Relaxed structures from a DFT study of gaseous RhI(CO)3; name: tricarbonyliodorhodium

They can include metastable forms and fragments. An ion may have rearranged or come apart. Learned potentials proposed many of the starting structures.

The neutral form of RhI(CO)3 (3 C, 1 I, 3 O and 1 Rh atoms, singlet), relaxed in ωB97X-D3(BJ):
8
pbc="F F F"
Rh -0.068 -0.07 -0.168
I -0.983 -0.996 -2.418
C -1.653 -0.844 0.642
O -2.58 -1.301 1.09
C 1.424 0.609 -1.21
O 2.279 0.992 -1.836
C 0.593 0.602 1.459
O 0.99 1.008 2.441

The cation of RhI(CO)3 (3 C, 1 I, 3 O and 1 Rh atoms, charge +1, doublet), relaxed in ωB97X-D3(BJ):
8
pbc="F F F"
Rh -0.212 0.11 -0.243
I -0.768 -1.387 -2.191
C -1.761 -0.704 0.676
O -2.638 -1.183 1.179
C 1.304 0.765 -1.331
O 2.157 1.116 -1.964
C 0.687 0.551 1.455
O 1.23 0.733 2.418

The anion of RhI(CO)3 (3 C, 1 I, 3 O and 1 Rh atoms, charge -1, doublet), relaxed in ωB97X-D3(BJ):
8
pbc="F F F"
Rh -0.156 0.029 -0.232
I -1.487 -0.137 -2.609
C -1.224 -1.328 0.611
O -1.864 -2.107 1.158
C 1.551 0.361 -1.051
O 2.579 0.596 -1.502
C 0.152 1.046 1.314
O 0.449 1.541 2.312
